Relaxed structures: P63/mmc Be(0001) on I4/mmm VNi3(112)

19 cells of Be(0001) on 4 of VNi3(112), with [8-1-70] along [1-10]; the film is strained by +1.3% and +0.0% in the plane and +0.1% along its normal. The learned potential PET-MAD placed the film on the substrate, for up to three pairs of terminations. DFT then relaxed up to 6 Å on each side of the interface, with the rest of the substrate held and the rest of the film rigid, and the same atoms of each slab alone.

The interface (Be114Ni72V24), relaxed in r2SCAN+rVV10:
210
Lattice="0 9.8542 0 -8.6499 -4.9271 0 0 0 34.56" pbc="T T F"
Ni -4.854 -1.213 6.804
Ni -7.011 0 6.78
Ni -2.686 0 6.78
Ni -4.854 1.215 6.803
Ni -0.529 1.215 6.803
Ni -4.854 3.714 6.804
Ni -0.528 3.714 6.804
Ni -7.011 4.927 6.78
Ni -2.686 4.927 6.78
Ni -4.854 6.142 6.803
Ni -0.529 6.142 6.803
Ni -0.528 8.641 6.804
V -6.992 -2.463 6.864
V -6.992 2.464 6.864
V -2.667 2.464 6.864
V -2.667 7.391 6.864
V -5.609 0 8.749
V -1.284 0 8.749
V -5.609 4.927 8.749
V -1.284 4.927 8.749
Ni -7.754 -3.69 8.809
Ni -5.59 -2.464 8.78
Ni -7.754 -1.24 8.809
Ni -3.429 -1.24 8.809
Ni -7.754 1.237 8.809
Ni -3.429 1.237 8.809
Ni -5.59 2.464 8.78
Ni -1.265 2.463 8.78
Ni -7.754 3.687 8.809
Ni -3.429 3.687 8.809
Ni -3.429 6.164 8.809
Ni -1.265 7.391 8.78
V -8.514 -2.464 10.827
Ni -6.351 -1.232 10.806
Ni -8.521 0.001 10.813
Ni -4.196 0.001 10.813
Ni -6.351 1.23 10.806
Ni -2.026 1.23 10.806
V -8.514 2.463 10.827
V -4.189 2.463 10.827
Ni -6.351 3.695 10.806
Ni -2.026 3.695 10.806
Ni -8.521 4.928 10.813
Ni -4.196 4.928 10.813
Ni -6.351 6.157 10.806
Ni -2.026 6.157 10.806
V -4.189 7.39 10.827
Ni -2.026 8.622 10.806
Ni -7.115 -2.469 12.822
Ni -4.96 -1.234 12.829
V -7.121 -0.003 12.796
V -2.789 0 12.814
Ni -4.96 1.232 12.832
Ni -0.638 1.229 12.843
Ni -7.111 2.469 12.825
Ni -2.788 2.468 12.827
Ni -4.955 3.687 12.844
Ni -0.634 3.689 12.83
V -7.126 4.925 12.823
V -2.805 4.926 12.815
Ni -4.961 6.155 12.829
Ni -0.636 6.16 12.821
Ni -2.789 7.389 12.819
Ni -0.633 8.621 12.845
Ni -7.875 -1.251 14.835
Ni -3.548 -1.238 14.827
Ni -7.875 1.22 14.811
Ni -3.551 1.236 14.837
Ni -1.42 4.929 14.84
Ni -3.556 6.16 14.845
Ni -7.88 -3.705 14.858
V -5.696 -2.482 14.854
Ni -5.745 -0.003 14.856
Ni -1.41 -0.005 14.886
V -5.698 2.446 14.891
V -1.375 2.446 14.881
Ni -7.87 3.686 14.868
Ni -3.545 3.681 14.881
Ni -5.735 4.918 14.85
V -1.364 7.383 14.869
V -8.638 -0.023 16.736
Ni -6.437 -1.252 16.844
V -4.295 0.02 16.759
V -4.368 4.921 16.828
Ni -8.645 -2.458 16.906
Ni -4.311 -2.413 16.891
Ni -6.545 1.209 16.911
Ni -2.179 1.211 16.901
Ni -8.616 2.4 16.87
Ni -4.295 2.427 16.948
Ni -6.427 3.697 16.872
Ni -2.075 3.743 16.892
Ni -6.476 6.16 16.857
Ni -2.202 6.167 16.884
Ni -2.142 8.564 16.858
V 0 9.841 16.923
Be -5.429 -2.821 18.7
Be -7.274 2.949 18.729
Be -3.061 7.348 18.721
Be -0.889 7.664 18.742
Be -7.643 -3.092 18.763
Be -2.159 -0.34 18.791
Be -8.101 0.925 18.824
Be -5.701 1.086 18.814
Be -3.549 1.324 18.788
Be -1.189 1.618 18.758
Be -5.004 3.279 18.784
Be -2.806 3.413 18.823
Be -0.411 3.684 18.792
Be -6.319 5.001 18.77
Be -1.687 5.439 18.808
Be -6.838 -0.877 18.863
Be -4.496 -0.819 18.891
Be -3.959 5.329 19.004
Be -8.562 4.734 19.126
Be -6.601 -2.257 20.608
Be -4.316 -2.055 20.623
Be -7.984 -0.432 20.649
Be -3.42 0.054 20.646
Be -7.026 1.614 20.613
Be -4.753 1.904 20.624
Be -2.499 2.123 20.621
Be -0.206 2.399 20.618
Be -6.175 3.703 20.617
Be -1.613 4.196 20.636
Be -0.68 6.296 20.63
Be -2.047 8.129 20.604
Be -5.683 -0.199 20.658
Be -1.149 0.338 20.703
Be -8.421 3.408 20.692
Be -3.869 3.966 20.678
Be -7.486 5.525 20.703
Be -5.247 5.767 20.66
Be -2.916 6.036 20.671
Be -7.671 -3.032 22.436
Be -5.399 -2.779 22.425
Be -6.757 -0.962 22.437
Be -4.482 -0.713 22.44
Be -2.206 -0.449 22.443
Be -8.12 0.855 22.432
Be -5.847 1.107 22.432
Be -3.574 1.364 22.43
Be -1.296 1.635 22.435
Be -7.209 2.922 22.433
Be -4.94 3.184 22.433
Be -2.663 3.443 22.436
Be -0.382 3.705 22.431
Be -6.298 4.994 22.448
Be -1.748 5.512 22.442
Be -3.115 7.336 22.429
Be -0.85 7.591 22.434
Be -8.579 4.738 22.468
Be -4.024 5.263 22.454
Be -6.599 -2.273 24.234
Be -4.323 -2.014 24.234
Be -7.965 -0.458 24.234
Be -5.689 -0.199 24.234
Be -3.412 0.061 24.234
Be -1.136 0.32 24.234
Be -7.054 1.617 24.234
Be -4.778 1.876 24.234
Be -2.502 2.135 24.234
Be -0.226 2.395 24.234
Be -8.42 3.432 24.234
Be -6.144 3.691 24.234
Be -3.868 3.951 24.234
Be -1.591 4.21 24.234
Be -7.51 5.507 24.234
Be -5.234 5.766 24.234
Be -2.957 6.025 24.234
Be -0.681 6.285 24.234
Be -2.047 8.1 24.234
Be -7.668 -3.039 26.019
Be -5.392 -2.78 26.019
Be -6.757 -0.965 26.019
Be -4.481 -0.706 26.019
Be -2.205 -0.446 26.019
Be -8.123 0.85 26.019
Be -5.847 1.11 26.019
Be -3.571 1.369 26.019
Be -1.294 1.628 26.019
Be -7.213 2.925 26.019
Be -4.936 3.184 26.019
Be -2.66 3.444 26.019
Be -0.384 3.703 26.019
Be -8.578 4.74 26.019
Be -6.302 5 26.019
Be -4.026 5.259 26.019
Be -1.75 5.518 26.019
Be -3.115 7.333 26.019
Be -0.839 7.593 26.019
Be -6.603 -2.274 27.847
Be -4.327 -2.015 27.847
Be -7.969 -0.459 27.847
Be -5.693 -0.2 27.847
Be -3.416 0.06 27.847
Be -1.14 0.319 27.847
Be -7.058 1.616 27.847
Be -4.782 1.875 27.847
Be -2.506 2.134 27.847
Be -0.23 2.394 27.847
Be -8.424 3.431 27.847
Be -6.148 3.69 27.847
Be -3.872 3.95 27.847
Be -1.595 4.209 27.847
Be -7.514 5.505 27.847
Be -5.237 5.765 27.847
Be -2.961 6.024 27.847
Be -0.685 6.283 27.847
Be -2.051 8.099 27.847

The strained slab of P63/mmc Be(0001) alone (Be114), relaxed in r2SCAN+rVV10:
114
Lattice="0 9.8542 0 -8.6499 -4.9271 0 0 0 22.4" pbc="T T F"
Be -7.659 -3.036 6.641
Be -5.383 -2.777 6.641
Be -6.749 -0.961 6.641
Be -4.473 -0.702 6.641
Be -2.196 -0.443 6.641
Be -8.115 0.854 6.641
Be -5.838 1.113 6.641
Be -3.562 1.372 6.641
Be -1.286 1.632 6.641
Be -7.204 2.928 6.641
Be -4.928 3.188 6.641
Be -2.651 3.447 6.641
Be -0.375 3.706 6.641
Be -8.57 4.744 6.641
Be -6.293 5.003 6.641
Be -4.017 5.262 6.641
Be -1.741 5.522 6.641
Be -3.107 7.337 6.641
Be -0.83 7.596 6.641
Be -6.593 -2.282 8.484
Be -4.316 -2.022 8.484
Be -7.958 -0.466 8.484
Be -5.682 -0.207 8.484
Be -3.406 0.052 8.484
Be -1.129 0.311 8.484
Be -7.048 1.608 8.484
Be -4.772 1.867 8.484
Be -2.495 2.127 8.484
Be -0.219 2.386 8.484
Be -8.414 3.423 8.484
Be -6.137 3.683 8.484
Be -3.861 3.942 8.484
Be -1.585 4.201 8.484
Be -7.503 5.498 8.484
Be -5.227 5.757 8.484
Be -2.95 6.017 8.484
Be -0.674 6.276 8.484
Be -2.04 8.091 8.484
Be -7.671 -3.043 10.289
Be -5.395 -2.783 10.289
Be -6.761 -0.968 10.289
Be -4.484 -0.709 10.289
Be -2.208 -0.45 10.289
Be -8.127 0.847 10.289
Be -5.85 1.107 10.289
Be -3.574 1.366 10.289
Be -1.298 1.625 10.289
Be -7.216 2.922 10.289
Be -4.94 3.181 10.289
Be -2.663 3.44 10.289
Be -0.387 3.7 10.289
Be -8.582 4.737 10.289
Be -6.305 4.996 10.289
Be -4.029 5.256 10.289
Be -1.753 5.515 10.289
Be -3.119 7.33 10.289
Be -0.842 7.59 10.289
Be -6.598 -2.283 12.089
Be -4.322 -2.024 12.089
Be -7.964 -0.468 12.089
Be -5.688 -0.209 12.089
Be -3.411 0.051 12.089
Be -1.135 0.31 12.089
Be -7.053 1.607 12.089
Be -4.777 1.866 12.089
Be -2.501 2.125 12.089
Be -0.225 2.385 12.089
Be -8.419 3.422 12.089
Be -6.143 3.681 12.089
Be -3.867 3.94 12.089
Be -1.59 4.2 12.089
Be -7.509 5.496 12.089
Be -5.232 5.756 12.089
Be -2.956 6.015 12.089
Be -0.68 6.274 12.089
Be -2.046 8.09 12.089
Be -7.667 -3.05 13.874
Be -5.391 -2.79 13.874
Be -6.756 -0.975 13.874
Be -4.48 -0.716 13.874
Be -2.204 -0.456 13.874
Be -8.122 0.84 13.874
Be -5.846 1.1 13.874
Be -3.57 1.359 13.874
Be -1.293 1.618 13.874
Be -7.212 2.915 13.874
Be -4.935 3.174 13.874
Be -2.659 3.433 13.874
Be -0.383 3.693 13.874
Be -8.577 4.73 13.874
Be -6.301 4.989 13.874
Be -4.025 5.249 13.874
Be -1.748 5.508 13.874
Be -3.114 7.323 13.874
Be -0.838 7.583 13.874
Be -6.602 -2.284 15.701
Be -4.326 -2.025 15.701
Be -7.968 -0.469 15.701
Be -5.691 -0.21 15.701
Be -3.415 0.05 15.701
Be -1.139 0.309 15.701
Be -7.057 1.605 15.701
Be -4.781 1.865 15.701
Be -2.505 2.124 15.701
Be -0.228 2.383 15.701
Be -8.423 3.421 15.701
Be -6.147 3.68 15.701
Be -3.87 3.939 15.701
Be -1.594 4.199 15.701
Be -7.513 5.495 15.701
Be -5.236 5.755 15.701
Be -2.96 6.014 15.701
Be -0.684 6.273 15.701
Be -2.05 8.088 15.701
